Relaxed structures from a DFT study of interstitial H in amorphous In-Ga-Zn oxide (In:Ga:Zn = 4:1:1)

They can include metastable forms and reference structures, such as a clean host or a free molecule. Learned potentials proposed many of the starting structures, and made any amorphous part.

A periodic cell (Ga12HIn48O102Zn12, charge +1), relaxed in HSE06:
175
Lattice="13.0452 0 0 0 13.0452 0 0 0 13.0452" pbc="T T T"
O 9.747 2.181 0.032
O 3.242 8.417 0.131
Ga 2.527 12.641 0.311
O 9.903 5.394 0.354
O 5.387 6.045 0.491
O 7.658 8.078 0.539
O 0.789 9.65 0.536
O 7.21 3.502 0.557
O 12.385 4.289 0.591
O 0.307 6.875 0.589
In 12.656 11.49 0.561
O 6.02 9.98 0.796
O 8.508 11.193 0.769
In 6.545 12.119 0.785
O 2.524 1.369 0.91
O 10.861 8.181 1.04
In 4.053 10.099 1.292
Zn 10.742 0.959 1.417
O 12.658 1.651 1.448
O 2.256 4.352 1.392
In 4.33 4.491 1.507
In 11.52 6.204 1.536
O 4.492 12.19 1.635
O 7.432 0.836 1.744
In 8.754 4.274 1.698
In 1.613 8.049 1.84
O 1.49 12.092 1.848
Zn 6.473 6.928 1.878
In 7.995 9.636 2.014
Ga 12.368 3.344 2.236
O 10.521 3.438 2.542
O 11.918 11.069 2.479
O 4.764 2.773 2.626
In 1.33 1.021 2.699
Ga 6.459 2.108 2.672
O 7.877 5.806 2.743
O 2.45 6.522 2.909
O 2.946 9.483 2.898
O 12.831 5.202 3.006
In 11.32 9.052 2.961
Ga 1.625 4.804 3.089
Zn 1.025 10.638 3.055
O 10.106 0.606 3.169
O 7.025 11.252 3.199
O 5.203 5.54 3.25
O 6.91 8.297 3.253
O 7.701 3.321 3.409
O 10.729 6.869 3.416
O 0.288 8.762 3.361
O 0.717 2.917 3.48
O 9.352 9.271 3.61
In 4.522 12.747 3.564
In 8.217 12.877 3.733
O 6.127 0.872 4.106
In 8.727 7.152 4.113
Ga 6.665 4.811 4.19
In 11.369 12.198 4.204
O 0.101 0.185 4.265
O 2.925 0.832 4.264
In 9.722 2.788 4.349
In 3.765 6.484 4.502
In 6.177 9.745 4.541
Zn 3.907 2.911 4.6
O 2.693 4.52 4.593
O 4.485 11.04 4.721
In 11.908 5.744 4.802
Ga 3.193 9.56 4.904
O 1.613 10.742 4.996
O 4.702 8.284 5.099
O 11.593 10.176 5.1
O 8.434 1.407 5.309
Zn 13.026 2.382 5.254
O 10.221 4.636 5.297
O 9.522 12 5.261
O 5.744 3.569 5.394
O 7.266 6.104 5.366
O 2.21 8.062 5.639
In 1.607 12.739 5.626
O 11.155 2.082 5.694
In 0.312 9.092 5.656
In 9.581 9.934 5.706
O 12.218 7.399 5.963
In 6.543 1.636 6.076
O 0.024 4.375 6.094
O 9.187 7.844 6.101
O 7.469 10.113 6.121
O 0.889 1.366 6.668
O 3.455 2.902 6.689
In 2.024 4.49 6.723
O 3.851 5.766 6.732
Zn 4.428 11.727 6.703
O 6.033 12.686 6.671
In 9.781 0.841 6.859
O 3.705 9.928 6.944
In 11.032 3.837 7.116
In 7.477 7.07 7.172
In 3.755 7.817 7.285
Ga 7.332 11.534 7.27
O 11.567 12.88 7.29
In 5.184 4.198 7.446
In 10.825 7.532 7.446
O 2.786 12.535 7.399
Zn 2.683 1.516 7.744
O 9.409 2.714 7.836
O 0.215 10.19 7.789
O 6.579 2.618 7.879
O 10.235 9.559 7.993
O 8.521 12.717 7.989
Ga 12.764 1.05 8.149
O 10.255 5.604 8.095
O 5.676 7.792 8.26
O 6.947 5.35 8.431
O 12.197 2.771 8.502
In 2.456 10.492 8.463
In 11.437 11.275 8.596
O 12.423 7.227 8.848
O 2.347 8.144 8.815
O 1.882 4.695 8.885
O 7.271 10.54 8.902
O 8.222 7.777 9.033
In 8.434 3.95 9.132
O 1.424 1.476 9.229
Zn 0.235 8.943 9.218
O 4.424 3.12 9.288
Zn 5.612 9.499 9.306
Ga 5.931 2.096 9.535
Ga 8.84 9.509 9.472
O 4.231 10.756 9.626
O 6.001 0.319 9.732
O 12.443 12.85 9.706
In 1.307 6.541 9.79
Ga 6.642 6.809 9.857
In 0.475 3.304 9.995
In 11.13 5.931 9.979
O 9.773 11.186 10
In 7.865 12.394 10.002
O 1.477 10.862 10.234
O 9.979 4.28 10.528
In 1.486 12.897 10.473
O 5.143 5.74 10.599
O 7.132 2.995 10.694
In 3.479 4.232 10.705
O 12.904 5.183 10.86
O 0.712 8.282 10.995
O 5.833 8.362 11.047
In 4.81 12.178 11.04
O 7.726 6.064 11.236
O 10.798 7.388 11.341
Zn 11.726 0.453 11.371
O 8.607 9.297 11.394
O 3.254 0.435 11.48
O 12.311 2.275 11.509
O 2.591 6.032 11.479
O 8.758 0.315 11.567
O 6.616 11.261 11.619
O 1.787 3.325 11.681
In 2.024 9.649 11.862
In 6.418 4.659 12.026
In 4.368 7.121 12.029
O 11.65 10.38 12.101
In 10.941 3.728 12.225
Ga 6.893 9.433 12.206
In 9.748 11.194 12.168
H 9.781 1.445 12.417
In 9.075 7.227 12.382
O 0.789 12.869 12.43
In 7.548 1.712 12.541
O 4.558 3.628 12.501
In 12.225 8.439 12.474
O 5.736 0.681 12.621
O 3.324 11.115 12.614
Zn 4.098 1.78 12.794
In 1.129 5.109 12.771
Zn 0.806 1.935 12.858
O 11.038 12.767 12.992

A periodic cell (Ga12HIn48O102Zn12, charge -1), relaxed in r2SCAN:
175
Lattice="13.0452 0 0 0 13.0452 0 0 0 13.0452" pbc="T T T"
O 3.198 8.382 0.139
O 9.488 2.447 0.316
O 9.88 5.408 0.317
Ga 2.624 12.563 0.444
O 5.348 6.047 0.462
In 12.6 11.573 0.461
O 12.356 4.257 0.566
O 0.296 6.839 0.585
O 7.624 7.996 0.551
O 0.763 9.668 0.563
O 6.933 3.587 0.699
In 6.572 12.085 0.678
O 2.559 1.343 0.835
O 8.571 11.111 0.856
O 10.82 8.166 1.028
O 6.028 9.858 0.963
Zn 10.639 1.029 1.246
In 4.054 10.056 1.287
O 12.625 1.616 1.421
O 2.277 4.317 1.371
In 4.379 4.403 1.45
In 11.488 6.156 1.542
In 8.758 4.161 1.617
O 4.461 12.19 1.591
O 7.353 0.807 1.763
In 1.611 8.016 1.832
Zn 6.473 6.855 1.894
O 1.527 12.092 1.921
In 7.955 9.579 2.064
Ga 12.383 3.327 2.216
O 11.909 11.078 2.38
O 10.605 3.639 2.636
In 1.376 1.041 2.666
Ga 6.411 2.095 2.705
O 4.705 2.729 2.68
O 7.927 5.744 2.732
O 2.504 6.506 2.892
O 2.941 9.464 2.914
O 12.89 5.231 2.994
In 11.301 9.057 2.954
Zn 1.022 10.598 3.015
O 10.108 0.673 3.056
Ga 1.668 4.795 3.067
O 5.245 5.508 3.209
O 6.986 11.248 3.238
O 6.911 8.219 3.316
O 0.281 8.745 3.347
O 0.758 2.926 3.435
O 7.709 3.273 3.396
O 10.752 6.882 3.419
In 4.556 12.703 3.547
O 9.339 9.264 3.644
In 8.226 12.884 3.662
In 8.744 7.112 4.123
In 11.4 12.233 4.075
O 0.115 0.245 4.242
O 2.957 0.831 4.25
O 6.116 0.858 4.152
Ga 6.708 4.785 4.165
In 9.716 2.836 4.324
In 3.818 6.447 4.491
Zn 3.92 2.847 4.608
O 2.724 4.489 4.585
In 6.197 9.731 4.588
In 11.927 5.736 4.788
O 4.486 11.032 4.753
Ga 3.182 9.551 4.908
O 11.6 10.184 5.039
O 1.598 10.738 4.975
O 4.709 8.262 5.126
O 9.587 12.033 5.139
Zn 0.02 2.367 5.198
O 8.454 1.406 5.263
O 10.199 4.678 5.333
O 5.782 3.556 5.388
O 7.259 6.072 5.374
O 11.197 2.1 5.615
O 2.194 8.036 5.626
In 1.621 12.745 5.603
In 0.295 9.088 5.66
In 9.577 9.985 5.728
O 12.195 7.389 5.979
In 6.584 1.624 6.102
O 0.034 4.359 6.079
O 9.172 7.852 6.097
O 7.468 10.162 6.173
O 0.964 1.428 6.628
In 9.893 0.764 6.684
O 3.521 2.871 6.681
In 2.049 4.439 6.703
O 3.868 5.743 6.724
Zn 4.457 11.702 6.749
O 6.032 12.721 6.819
O 3.67 9.915 6.91
In 11.051 3.813 7.1
In 7.453 7.12 7.153
O 11.704 12.837 7.183
In 3.74 7.801 7.274
In 5.236 4.197 7.437
O 2.787 12.539 7.387
In 10.783 7.524 7.465
Ga 7.289 11.526 7.455
Zn 2.756 1.509 7.777
O 9.44 2.625 7.798
O 0.235 10.143 7.761
O 8.766 12.526 7.825
O 6.683 2.66 7.897
O 10.226 9.587 7.946
Ga 12.842 1.024 8.101
O 10.222 5.561 8.115
O 5.658 7.787 8.263
O 6.954 5.366 8.406
In 2.443 10.515 8.441
O 12.199 2.727 8.476
In 11.461 11.265 8.559
O 12.414 7.225 8.844
O 2.369 8.133 8.839
O 1.92 4.651 8.876
O 8.242 7.782 9.025
O 7.21 10.481 8.96
In 8.485 3.968 9.06
O 1.439 1.483 9.203
Zn 0.23 8.95 9.245
O 4.476 3.007 9.271
Zn 5.576 9.494 9.323
O 4.302 10.897 9.449
Ga 8.766 9.57 9.47
Ga 6.051 2.09 9.559
O 12.501 12.832 9.654
In 8.776 0.201 9.836
O 6.548 0.367 9.751
In 1.304 6.523 9.771
Ga 6.629 6.805 9.832
In 0.438 3.27 9.997
In 11.128 5.918 10.003
O 9.799 11.179 10.017
O 1.456 10.827 10.218
O 9.994 4.246 10.51
O 5.107 5.713 10.529
In 1.519 12.888 10.483
In 3.45 4.173 10.624
O 7.195 3.042 10.746
O 12.929 5.178 10.832
In 5.076 12.284 10.839
Zn 11.293 0.626 10.983
O 0.714 8.258 11.003
O 5.772 8.32 11.036
O 3.409 0.456 11.168
O 7.714 6.063 11.206
O 10.793 7.428 11.311
O 8.539 9.243 11.409
O 12.255 2.231 11.495
O 2.562 5.975 11.461
O 1.763 3.244 11.667
O 6.429 11.1 11.817
In 1.998 9.667 11.882
In 6.373 4.682 11.998
In 4.3 7.081 11.997
O 8.417 0.019 12.067
O 11.665 10.345 12.069
In 9.698 10.943 12.165
In 10.831 3.618 12.258
Ga 6.805 9.327 12.277
O 4.509 3.605 12.423
In 9.076 7.202 12.382
H 9.31 0.184 12.454
In 12.241 8.406 12.501
O 0.915 12.819 12.467
O 5.726 0.727 12.558
Zn 4.035 1.734 12.588
O 3.325 11.097 12.609
In 7.505 1.836 12.675
Zn 0.739 1.82 12.803
In 1.115 5.043 12.762
O 10.92 12.833 12.787

A periodic cell (Ga12HIn48O102Zn12, charge -1), relaxed in HSE06:
175
Lattice="13.0452 0 0 0 13.0452 0 0 0 13.0452" pbc="T T T"
O 3.2 8.383 0.129
O 9.496 2.454 0.307
O 9.884 5.409 0.343
In 12.567 11.556 0.443
Ga 2.586 12.563 0.428
O 5.348 6.043 0.473
O 12.352 4.256 0.573
O 0.309 6.829 0.587
O 7.653 7.997 0.556
O 0.753 9.662 0.556
O 6.968 3.601 0.671
In 6.575 12.094 0.664
O 2.542 1.334 0.836
O 8.539 11.074 0.813
O 10.865 8.152 1.044
O 6.024 9.824 0.968
Zn 10.629 1.021 1.23
In 4.061 10.064 1.281
O 12.615 1.619 1.423
O 2.289 4.345 1.376
In 4.383 4.41 1.454
In 11.498 6.159 1.546
In 8.762 4.16 1.626
O 4.503 12.178 1.601
O 7.345 0.805 1.779
In 1.614 8.02 1.824
Zn 6.495 6.862 1.893
O 1.539 12.101 1.93
In 7.956 9.583 2.067
Ga 12.366 3.32 2.223
O 11.924 11.059 2.369
In 1.354 1.032 2.666
Ga 6.414 2.084 2.733
O 4.724 2.75 2.677
O 10.584 3.593 2.654
O 7.928 5.739 2.746
O 2.474 6.519 2.911
In 11.314 9.046 2.949
O 2.945 9.464 2.895
O 10.106 0.589 3.022
O 12.875 5.215 3.002
Zn 1.022 10.593 2.997
Ga 1.659 4.801 3.067
O 5.232 5.516 3.225
O 6.933 8.225 3.329
O 0.285 8.738 3.338
O 7.028 11.232 3.253
O 0.743 2.914 3.433
O 7.7 3.283 3.406
O 10.75 6.866 3.425
In 4.538 12.702 3.542
O 9.358 9.255 3.629
In 8.241 12.871 3.661
In 11.391 12.211 4.049
In 8.748 7.115 4.125
O 0.098 0.224 4.237
O 2.939 0.809 4.238
O 6.092 0.852 4.164
Ga 6.697 4.797 4.17
In 9.691 2.883 4.368
In 3.802 6.461 4.486
Zn 3.927 2.884 4.607
O 2.71 4.503 4.586
In 6.207 9.732 4.589
O 4.497 11.026 4.738
In 11.936 5.743 4.794
Ga 3.188 9.55 4.894
O 11.604 10.172 5.026
O 1.604 10.731 4.964
O 4.705 8.267 5.106
O 9.604 12.029 5.149
O 8.453 1.405 5.246
Zn 0.008 2.362 5.208
O 5.776 3.553 5.393
O 10.225 4.691 5.355
O 7.278 6.067 5.383
O 11.178 2.111 5.618
O 2.2 8.046 5.625
In 0.304 9.091 5.641
In 1.609 12.731 5.58
In 9.584 9.979 5.711
O 12.217 7.392 5.977
In 6.588 1.609 6.098
O 0.046 4.365 6.086
O 9.176 7.849 6.099
O 7.484 10.182 6.153
O 0.935 1.385 6.63
In 9.886 0.774 6.682
O 3.492 2.887 6.691
In 2.05 4.462 6.711
O 3.868 5.748 6.724
Zn 4.458 11.7 6.729
O 6.032 12.717 6.815
O 3.671 9.908 6.911
In 11.063 3.822 7.115
In 7.473 7.091 7.166
O 11.666 12.851 7.221
In 3.742 7.805 7.271
In 5.226 4.188 7.435
Ga 7.3 11.533 7.444
O 2.782 12.53 7.351
In 10.806 7.536 7.453
Zn 2.711 1.495 7.742
O 9.428 2.674 7.775
O 0.244 10.164 7.763
O 8.732 12.58 7.828
O 6.655 2.648 7.874
O 10.24 9.585 7.922
Ga 12.828 1.015 8.122
O 10.265 5.585 8.119
O 5.66 7.776 8.256
O 6.965 5.354 8.418
In 2.464 10.542 8.432
O 12.211 2.732 8.478
In 11.461 11.263 8.56
O 12.422 7.235 8.847
O 2.363 8.114 8.826
O 1.915 4.661 8.879
O 7.216 10.472 8.934
O 8.233 7.782 9.024
In 8.502 3.977 9.081
O 1.438 1.474 9.212
Zn 0.283 8.936 9.217
O 4.501 3.057 9.288
Zn 5.585 9.495 9.328
O 4.324 10.921 9.425
Ga 8.762 9.568 9.461
Ga 6.063 2.114 9.554
O 12.513 12.821 9.659
In 8.796 0.238 9.837
O 6.544 0.394 9.766
In 1.315 6.52 9.786
Ga 6.623 6.808 9.837
In 0.445 3.271 9.998
In 11.152 5.934 10.002
O 9.806 11.15 9.996
O 1.506 10.829 10.216
O 10.005 4.282 10.521
In 1.505 12.883 10.494
In 3.453 4.181 10.642
O 5.108 5.723 10.552
O 7.208 3.059 10.736
O 12.94 5.18 10.825
In 5.082 12.304 10.822
Zn 11.248 0.657 10.951
O 0.722 8.264 11.004
O 5.77 8.319 11.046
O 3.392 0.421 11.207
O 7.701 6.069 11.216
O 10.794 7.401 11.34
O 8.525 9.246 11.399
O 12.246 2.245 11.487
O 2.57 5.972 11.47
O 1.759 3.256 11.665
O 6.372 11.095 11.833
In 1.991 9.665 11.891
In 6.371 4.681 11.996
In 4.308 7.079 12.014
O 8.39 0.013 12.091
O 11.639 10.318 12.085
In 9.688 10.94 12.139
In 10.829 3.627 12.26
Ga 6.808 9.332 12.285
O 4.511 3.608 12.433
In 9.069 7.184 12.377
H 9.287 0.162 12.459
In 12.248 8.394 12.499
O 0.887 12.806 12.47
O 5.737 0.744 12.561
Zn 4.038 1.728 12.608
O 3.292 11.086 12.643
In 7.514 1.839 12.678
Zn 0.713 1.816 12.804
In 1.116 5.04 12.766
O 10.908 12.816 12.771
